Relaxed structures: I-43d Sc4C3(110) on Pm-3m CsCl(110)

2 cells of Sc4C3(110) on 3 of CsCl(110), with [001] along [1-11]; the film is strained by −1.5% and −1.5% in the plane and +1.0% along its normal. The learned potential PET-MAD placed the film on the substrate, for up to three pairs of terminations. DFT then relaxed up to 6 Å on each side of the interface, with the rest of the substrate held and the rest of the film rigid, and the same atoms of each slab alone.

The interface (54 C, 21 Cl, 21 Cs and 72 Sc atoms), relaxed in r2SCAN+rVV10:
168
Lattice="4.0925 5.7877 0 -8.185 5.7877 0 0 0 56" pbc="T T F"
Cl -2.046 2.89 6.622
Cs -8.181 5.787 6.601
Cs -4.089 5.787 6.601
Cs 0.004 5.787 6.601
Cl -6.138 8.677 6.622
Cl -2.046 8.677 6.622
Cs -4.085 2.9 9.489
Cs 0.008 2.9 9.489
Cl -6.141 5.788 9.468
Cl -2.049 5.788 9.468
Cl 2.044 5.788 9.468
Cs -4.085 8.688 9.489
Cs 0 0 12.4
Cl -2.046 2.894 12.4
Cl 2.046 2.894 12.4
Cs -4.093 5.788 12.4
Cs 0 5.788 12.4
Cl -2.046 8.681 12.4
Cs -4.092 2.894 15.294
Cs 0 2.894 15.294
Cl -6.139 5.788 15.294
Cl -2.046 5.788 15.294
Cl 2.046 5.788 15.294
Cs -4.093 8.681 15.294
Cs 0 0 18.188
Cl -2.046 2.894 18.188
Cl 2.046 2.894 18.188
Cs -4.093 5.788 18.188
Cs 0 5.788 18.188
Cl -2.046 8.681 18.188
Cl -6.12 5.822 21.011
Cs -4.083 8.656 20.982
Cl -2.09 5.789 21.135
Cl 2.025 5.788 21.065
Cs -0.034 3.003 21.164
Cs 0.019 8.626 21.159
Cs -4.076 11.426 23.736
Cl -2.068 8.678 23.944
Cs -4.26 5.963 24.046
Cl 1.792 2.893 24.322
Cl -1.969 2.987 24.27
Cs 0.105 5.913 24.767
Sc -0.358 2.207 26.423
Sc -2.276 8.136 26.52
Sc -3.123 3.898 26.599
Sc -5.382 9.603 26.648
C 3.659 5.88 26.909
C -2.358 5.931 26.963
C -1.86 2.677 27.81
C -3.94 8.473 27.78
C -5.003 3.734 27.918
C 1.104 3.792 28.062
Sc -4.321 6.016 28.316
Sc 1.831 6.02 28.375
Sc -3.218 10.763 28.583
Sc -1.134 4.976 28.66
Sc -0.08 2.044 29.105
Sc -2.15 7.785 29.121
Sc -3.339 2.99 29.423
Sc -5.361 8.767 29.466
C -6.036 6.612 29.679
C 0.107 6.633 29.707
C -2.985 5.552 30.124
C 3.181 5.559 30.137
C -0.85 3.015 30.896
C -2.9 8.792 30.887
Sc -5.343 4.495 30.984
Sc 0.804 4.492 30.988
Sc -4.101 7.007 31.475
Sc 2.039 7.019 31.47
Sc -7.162 7.025 31.558
Sc -1.015 7.033 31.573
Sc -2.233 4.433 31.939
Sc -4.277 10.221 31.95
C -3.968 3.058 32.172
C -6.014 8.846 32.172
C -6.021 5.57 32.78
C 0.118 5.57 32.78
C -0.895 0.877 33.384
C -2.941 6.665 33.384
Sc -0.171 2.991 33.549
Sc -2.217 8.778 33.549
Sc -4.256 4.983 34.054
Sc 1.883 4.983 34.054
Sc -5.277 7.876 34.068
Sc 0.862 7.876 34.068
Sc -7.336 5.886 34.571
Sc -1.197 5.886 34.571
C -1.914 3.769 34.737
C -3.961 9.557 34.737
C 1.138 2.669 35.343
C -0.909 8.457 35.343
C -4.986 5.946 35.956
C 1.153 5.946 35.956
Sc -1.191 1.546 36.122
Sc -3.238 7.334 36.122
Sc -3.065 4.148 36.638
Sc 0.006 4.146 36.622
Sc -5.111 9.936 36.638
Sc -2.041 9.933 36.622
Sc -6.306 7.332 37.14
Sc -0.167 7.332 37.14
C -8.06 5.952 37.311
C -1.922 5.952 37.311
C -1.929 2.676 37.919
C -3.975 8.464 37.919
C -4.987 3.771 38.523
C 1.151 3.771 38.523
Sc -4.263 5.885 38.688
Sc 1.875 5.885 38.688
Sc -0.163 2.089 39.193
Sc -1.185 4.982 39.207
Sc -2.21 7.876 39.193
Sc -3.231 10.77 39.207
Sc -3.244 2.992 39.71
Sc -5.29 8.78 39.71
C -6.007 6.663 39.876
C 0.132 6.663 39.876
C -2.955 5.563 40.482
C 3.184 5.563 40.482
C -0.893 3.052 41.095
C -2.94 8.84 41.095
Sc -5.284 4.44 41.261
Sc 0.855 4.44 41.261
Sc -7.157 7.042 41.777
Sc -4.087 7.04 41.761
Sc -1.018 7.042 41.777
Sc 2.052 7.04 41.761
Sc -2.213 4.438 42.279
Sc -4.259 10.225 42.279
C -3.968 3.058 42.45
C -6.014 8.846 42.45
C -6.021 5.57 43.057
C 0.118 5.57 43.057
C -0.895 0.877 43.662
C -2.941 6.665 43.662
Sc -0.171 2.991 43.827
Sc -2.217 8.778 43.827
Sc -4.253 4.973 44.272
Sc 1.886 4.973 44.272
Sc -5.286 7.854 44.341
Sc 0.852 7.854 44.341
Sc -7.278 5.878 44.844
Sc -1.139 5.878 44.844
C -1.967 3.807 44.912
C -4.013 9.595 44.912
C 1.125 2.615 45.63
C -0.921 8.403 45.63
C -5.003 5.906 46.123
C 1.136 5.906 46.123
Sc -1.169 1.472 46.394
Sc -3.215 7.26 46.394
Sc -3.099 4.204 46.73
Sc -5.146 9.992 46.73
Sc 0 4.183 47.172
Sc -2.046 9.97 47.172
Sc -6.152 7.314 47.448
Sc -0.014 7.314 47.448
C -8.022 5.933 47.767
C -1.883 5.933 47.767
C -1.882 2.741 48.062
C -3.928 8.529 48.062
C 1.319 3.286 48.73
C -0.727 9.074 48.73
Sc -0.257 1.855 49.221
Sc -2.303 7.642 49.221
Sc -2.947 3.993 49.392
Sc -4.994 9.781 49.392

The strained slab of I-43d Sc4C3(110) alone (54 C and 72 Sc atoms), relaxed in r2SCAN+rVV10:
126
Lattice="4.0925 5.7877 0 -8.185 5.7877 0 0 0 36" pbc="T T F"
Sc -0.271 2.185 6.542
Sc -2.317 7.973 6.542
Sc -3.206 3.968 6.676
Sc -5.253 9.756 6.676
C -2.394 5.929 7.158
C 3.745 5.929 7.158
C -1.858 2.697 7.821
C -3.905 8.485 7.821
C -4.978 3.757 8.053
C 1.161 3.757 8.053
Sc -4.329 6.035 8.416
Sc 1.81 6.035 8.416
Sc -1.123 4.966 8.734
Sc -3.169 10.753 8.734
Sc -0.072 2.013 9.174
Sc -2.119 7.801 9.174
Sc -3.312 2.996 9.492
Sc -5.359 8.784 9.492
C -6.022 6.635 9.78
C 0.117 6.635 9.78
C -2.977 5.559 10.226
C 3.162 5.559 10.226
C -0.837 3.028 10.942
C -2.884 8.815 10.942
Sc -5.309 4.505 11.072
Sc 0.829 4.505 11.072
Sc -4.087 7.033 11.546
Sc 2.052 7.033 11.546
Sc -7.141 7.044 11.648
Sc -1.002 7.044 11.648
Sc -2.217 4.447 12.019
Sc -4.263 10.234 12.019
C -3.95 3.07 12.254
C -5.996 8.857 12.254
C -6.003 5.581 12.862
C 0.136 5.581 12.862
C -0.877 0.888 13.467
C -2.923 6.676 13.467
Sc -0.153 3.002 13.632
Sc -2.199 8.79 13.632
Sc -4.238 4.994 14.137
Sc 1.901 4.994 14.137
Sc -5.259 7.887 14.15
Sc 0.88 7.887 14.15
Sc -7.318 5.898 14.654
Sc -1.179 5.897 14.654
C -1.896 3.781 14.819
C -3.942 9.568 14.819
C 1.156 2.681 15.426
C -0.89 8.469 15.426
C -4.968 5.958 16.038
C 1.171 5.958 16.038
Sc -1.173 1.558 16.205
Sc -3.219 7.345 16.205
Sc -3.046 4.16 16.72
Sc 0.024 4.157 16.704
Sc -5.093 9.947 16.72
Sc -2.022 9.945 16.704
Sc -6.287 7.343 17.222
Sc -0.149 7.343 17.222
C -8.042 5.963 17.393
C -1.903 5.963 17.393
C -1.911 2.688 18.001
C -3.957 8.475 18.001
C -4.969 3.782 18.605
C 1.17 3.782 18.605
Sc -4.245 5.896 18.77
Sc 1.893 5.896 18.77
Sc -0.145 2.1 19.276
Sc -1.166 4.994 19.289
Sc -2.191 7.888 19.276
Sc -3.213 10.781 19.289
Sc -3.225 3.004 19.793
Sc -5.272 8.791 19.793
C -5.989 6.674 19.958
C 0.15 6.674 19.958
C -2.937 5.575 20.564
C 3.202 5.575 20.564
C -0.875 3.064 21.177
C -2.921 8.851 21.177
Sc -5.266 4.452 21.344
Sc 0.873 4.451 21.344
Sc -4.069 7.051 21.843
Sc 2.07 7.051 21.843
Sc -7.139 7.053 21.859
Sc -1 7.053 21.859
Sc -2.195 4.449 22.361
Sc -4.241 10.237 22.361
C -3.95 3.07 22.532
C -5.996 8.857 22.532
C -6.003 5.581 23.14
C 0.136 5.581 23.14
C -0.877 0.888 23.744
C -2.923 6.676 23.744
Sc -0.153 3.002 23.91
Sc -2.199 8.79 23.91
Sc -4.235 4.984 24.354
Sc 1.904 4.984 24.354
Sc -5.268 7.865 24.423
Sc 0.871 7.865 24.423
Sc -7.26 5.889 24.927
Sc -1.121 5.889 24.927
C -1.949 3.819 24.994
C -3.995 9.606 24.994
C 1.143 2.626 25.712
C -0.903 8.414 25.712
C -4.984 5.917 26.206
C 1.154 5.917 26.206
Sc -1.151 1.484 26.477
Sc -3.197 7.271 26.477
Sc -3.081 4.215 26.813
Sc -5.127 10.003 26.813
Sc 0.019 4.194 27.254
Sc -2.028 9.982 27.254
Sc -6.134 7.325 27.53
Sc 0.005 7.325 27.53
C -8.004 5.945 27.849
C -1.865 5.945 27.849
C -1.864 2.753 28.145
C -3.91 8.54 28.145
C 1.337 3.298 28.812
C -0.709 9.085 28.812
Sc -0.239 1.866 29.303
Sc -2.285 7.654 29.303
Sc -2.929 4.005 29.474
Sc -4.975 9.792 29.474

The interface (54 C, 21 Cl, 21 Cs and 72 Sc atoms), relaxed in r2SCAN+rVV10:
168
Lattice="4.0925 5.7877 0 -8.185 5.7877 0 0 0 56" pbc="T T F"
Cl -2.046 2.89 6.672
Cs -8.181 5.787 6.651
Cs -4.089 5.787 6.651
Cs 0.004 5.787 6.651
Cl -6.138 8.677 6.672
Cl -2.046 8.677 6.672
Cs -4.085 2.9 9.539
Cs 0.008 2.9 9.539
Cl -6.141 5.788 9.518
Cl -2.049 5.788 9.518
Cl 2.044 5.788 9.518
Cs -4.085 8.688 9.539
Cs 0 0 12.45
Cl -2.046 2.894 12.45
Cl 2.046 2.894 12.45
Cs -4.093 5.788 12.45
Cs 0 5.788 12.45
Cl -2.046 8.681 12.45
Cs -4.092 2.894 15.344
Cs 0 2.894 15.344
Cl -6.139 5.788 15.344
Cl -2.046 5.788 15.344
Cl 2.046 5.788 15.344
Cs -4.093 8.681 15.344
Cs 0 0 18.238
Cl -2.046 2.894 18.238
Cl 2.046 2.894 18.238
Cs -4.093 5.788 18.238
Cs 0 5.788 18.238
Cl -2.046 8.681 18.238
Cl -6.187 5.779 21.029
Cl -2.035 5.749 21.108
Cs -4.082 8.722 21.067
Cs 0.008 2.963 21.183
Cl 2.079 5.831 21.184
Cs -0.005 8.563 21.204
Cs -4.184 5.834 23.745
Cl -6.027 8.742 23.933
Cs -8.049 5.792 24.11
Cl -2.105 8.653 24.231
Cl -2.178 2.804 24.446
Cs -0.172 5.721 24.698
Sc 2.252 3.459 26.497
Sc -3.745 3.551 26.526
Sc -2.998 7.773 26.666
Sc -1.183 1.799 26.813
C 2.075 5.571 26.907
C -3.741 5.664 26.921
C 0.909 2.012 27.61
C -1.091 7.933 27.693
C -4.211 9.074 28.002
C -2.184 3.283 28.131
Sc -7.684 5.503 28.283
Sc -1.624 5.529 28.273
Sc -5.378 7.407 28.856
Sc 0.683 7.41 28.947
Sc -4.289 4.668 28.992
Sc 1.849 4.713 28.962
Sc -0.291 2.661 29.413
Sc -2.371 8.443 29.446
C 3.173 6.246 29.83
C -2.986 6.225 29.871
C -6.198 5.14 30.052
C -0.053 5.17 30.072
C -6.123 8.474 30.752
C 0.006 8.478 30.816
Sc -2.342 4.104 31.029
Sc -4.397 9.896 31.036
Sc -7.283 6.672 31.441
Sc -1.159 6.663 31.467
Sc -4.212 6.706 31.571
Sc 1.937 6.705 31.567
Sc 0.727 4.077 31.949
Sc -5.412 4.078 31.971
C -1.008 2.699 32.192
C -3.055 8.487 32.192
C -3.062 5.211 32.799
C 3.077 5.211 32.799
C -6.12 6.306 33.404
C 0.019 6.306 33.404
Sc -3.35 2.632 33.569
Sc -5.397 8.419 33.569
Sc -0.271 1.729 34.087
Sc -1.296 4.623 34.074
Sc -2.317 7.517 34.087
Sc -3.343 10.411 34.074
Sc -4.377 5.527 34.591
Sc 1.762 5.527 34.591
C 1.045 3.41 34.757
C -1.001 9.198 34.757
C -2.042 2.31 35.363
C -4.088 8.098 35.363
C -2.026 5.587 35.976
C -4.073 11.375 35.976
Sc -6.417 6.975 36.142
Sc -0.278 6.975 36.142
Sc -3.174 3.787 36.641
Sc -5.22 9.574 36.641
Sc -0.105 3.789 36.657
Sc -2.151 9.577 36.657
Sc -1.3 1.185 37.16
Sc -3.346 6.973 37.16
C -5.101 5.593 37.331
C 1.038 5.593 37.331
C 1.031 2.317 37.938
C -1.016 8.105 37.938
C -2.028 3.412 38.543
C -4.074 9.199 38.543
Sc -7.443 5.526 38.708
Sc -1.304 5.526 38.708
Sc -4.364 4.623 39.226
Sc 1.775 4.623 39.226
Sc -5.389 7.517 39.213
Sc 0.75 7.517 39.213
Sc -0.284 2.633 39.73
Sc -2.33 8.421 39.73
C -3.047 6.304 39.896
C 3.091 6.304 39.896
C -6.134 5.204 40.502
C 0.005 5.204 40.502
C -6.119 8.481 41.115
C 0.02 8.481 41.115
Sc -2.324 4.081 41.281
Sc -4.37 9.869 41.281
Sc -7.266 6.681 41.78
Sc -4.198 6.683 41.796
Sc -1.127 6.68 41.78
Sc 1.941 6.683 41.796
Sc -5.392 4.079 42.298
Sc 0.746 4.079 42.298
C -1.008 2.699 42.47
C -3.055 8.487 42.47
C -3.062 5.211 43.077
C 3.077 5.211 43.077
C -6.12 6.306 43.682
C 0.019 6.306 43.682
Sc -3.35 2.632 43.847
Sc -5.397 8.419 43.847
Sc -1.263 4.637 44.312
Sc -3.309 10.425 44.312
Sc -0.278 1.718 44.396
Sc -2.324 7.505 44.396
Sc -4.356 5.533 44.828
Sc 1.783 5.533 44.828
C 1.044 3.407 45.051
C -1.003 9.195 45.051
C -2.083 2.199 45.744
C -4.129 7.986 45.744
C -2.106 5.679 46.033
C -4.152 11.467 46.033
Sc -6.406 6.951 46.43
Sc -0.267 6.951 46.43
Sc -3.113 3.886 46.832
Sc -5.159 9.674 46.832
Sc -0.152 3.704 46.995
Sc -2.198 9.492 46.995
Sc -1.28 1.01 47.557
Sc -3.326 6.798 47.557
C -5.127 5.367 47.84
C 1.012 5.367 47.84
C 0.862 2.119 48.207
C -1.185 7.907 48.207
C -2.257 4.258 48.808
C -4.303 10.045 48.808
Sc -6.957 5.855 49.072
Sc -0.818 5.855 49.072
Sc -4.272 3.852 49.344
Sc 1.867 3.852 49.344

The strained slab of I-43d Sc4C3(110) alone (54 C and 72 Sc atoms), relaxed in r2SCAN+rVV10:
126
Lattice="4.0925 5.7877 0 -8.185 5.7877 0 0 0 35.84" pbc="T T F"
Sc -3.921 3.632 6.508
Sc 2.212 3.63 6.508
Sc -1.137 1.803 6.7
Sc -3.179 7.599 6.696
C -4.094 5.67 7.076
C 2.028 5.667 7.075
C 0.886 2.087 7.6
C -1.161 7.883 7.601
C -2.217 3.29 7.97
C -4.266 9.079 7.968
Sc -7.686 5.493 8.244
Sc -1.551 5.493 8.241
Sc -5.429 7.392 8.814
Sc 0.707 7.392 8.815
Sc -4.289 4.671 9.04
Sc 1.85 4.672 9.04
Sc -0.323 2.642 9.381
Sc -2.371 8.429 9.382
C -2.947 6.237 9.845
C 3.191 6.238 9.843
C -6.226 5.127 10.065
C -0.087 5.128 10.066
C -6.113 8.481 10.748
C 0.025 8.481 10.748
Sc -2.321 4.114 11.035
Sc -4.368 9.902 11.035
Sc -7.273 6.678 11.434
Sc -1.134 6.678 11.434
Sc -4.194 6.718 11.551
Sc 1.945 6.718 11.551
Sc 0.733 4.071 11.95
Sc -5.405 4.07 11.95
C -1.002 2.701 12.185
C -3.048 8.488 12.185
C -3.055 5.213 12.793
C 3.084 5.213 12.793
C -6.114 6.307 13.397
C 0.025 6.307 13.397
Sc -3.343 2.634 13.562
Sc -5.39 8.421 13.562
Sc -0.264 1.731 14.081
Sc -1.29 4.625 14.067
Sc -2.311 7.519 14.081
Sc -3.336 10.413 14.067
Sc -4.37 5.529 14.584
Sc 1.769 5.529 14.584
C 1.052 3.412 14.75
C -0.994 9.2 14.75
C -2.035 2.312 15.356
C -4.081 8.1 15.356
C -2.019 5.589 15.969
C -4.066 11.377 15.969
Sc -6.41 6.977 16.135
Sc -0.271 6.977 16.135
Sc -3.167 3.788 16.635
Sc -5.213 9.576 16.635
Sc -0.098 3.791 16.651
Sc -2.145 9.578 16.651
Sc -1.293 1.187 17.153
Sc -3.339 6.974 17.153
C -5.094 5.595 17.324
C 1.045 5.595 17.324
C 1.038 2.319 17.931
C -1.009 8.107 17.931
C -2.021 3.414 18.536
C -4.067 9.201 18.536
Sc -7.436 5.527 18.701
Sc -1.297 5.527 18.701
Sc -4.357 4.625 19.22
Sc 1.782 4.625 19.22
Sc -5.382 7.519 19.206
Sc 0.757 7.519 19.206
Sc -0.277 2.635 19.723
Sc -2.324 8.423 19.723
C -3.04 6.306 19.889
C 3.098 6.306 19.889
C -6.127 5.206 20.495
C 0.012 5.206 20.495
C -6.112 8.483 21.108
C 0.027 8.483 21.108
Sc -2.317 4.083 21.274
Sc -4.364 9.87 21.274
Sc -7.259 6.682 21.773
Sc -4.191 6.685 21.79
Sc -1.121 6.682 21.773
Sc 1.948 6.685 21.79
Sc -5.386 4.081 22.292
Sc 0.753 4.081 22.292
C -1.002 2.701 22.463
C -3.048 8.488 22.463
C -3.055 5.213 23.07
C 3.084 5.213 23.07
C -6.114 6.307 23.675
C 0.025 6.307 23.675
Sc -3.343 2.634 23.84
Sc -5.39 8.421 23.84
Sc -1.256 4.639 24.305
Sc -3.302 10.427 24.305
Sc -0.271 1.719 24.389
Sc -2.317 7.507 24.389
Sc -4.349 5.535 24.821
Sc 1.79 5.535 24.821
C 1.051 3.409 25.045
C -0.996 9.196 25.045
C -2.076 2.2 25.738
C -4.122 7.988 25.738
C -2.099 5.681 26.027
C -4.146 11.468 26.027
Sc -6.399 6.952 26.423
Sc -0.26 6.952 26.423
Sc -3.107 3.888 26.825
Sc -5.153 9.675 26.825
Sc -0.145 3.706 26.988
Sc -2.191 9.494 26.988
Sc -1.273 1.012 27.551
Sc -3.32 6.8 27.551
C -5.12 5.369 27.834
C 1.018 5.369 27.834
C 0.869 2.121 28.201
C -1.178 7.908 28.201
C -2.25 4.259 28.802
C -4.296 10.047 28.802
Sc -6.95 5.856 29.066
Sc -0.811 5.856 29.066
Sc -4.265 3.854 29.337
Sc 1.874 3.854 29.337
